Relaxed crystal structures

Ti5Ge3 (P63/mcm), relaxed in PBEsol:
{"group": "P6_3/mcm", "cell": {"a": 7.499, "c": 5.146}, "sites": [["Ti", "4d", "1/3", "2/3", 0], ["Ti", "6g", 0.2501, 0, 0.25], ["Ge", "6g", 0.6101, 0, 0.25]]}
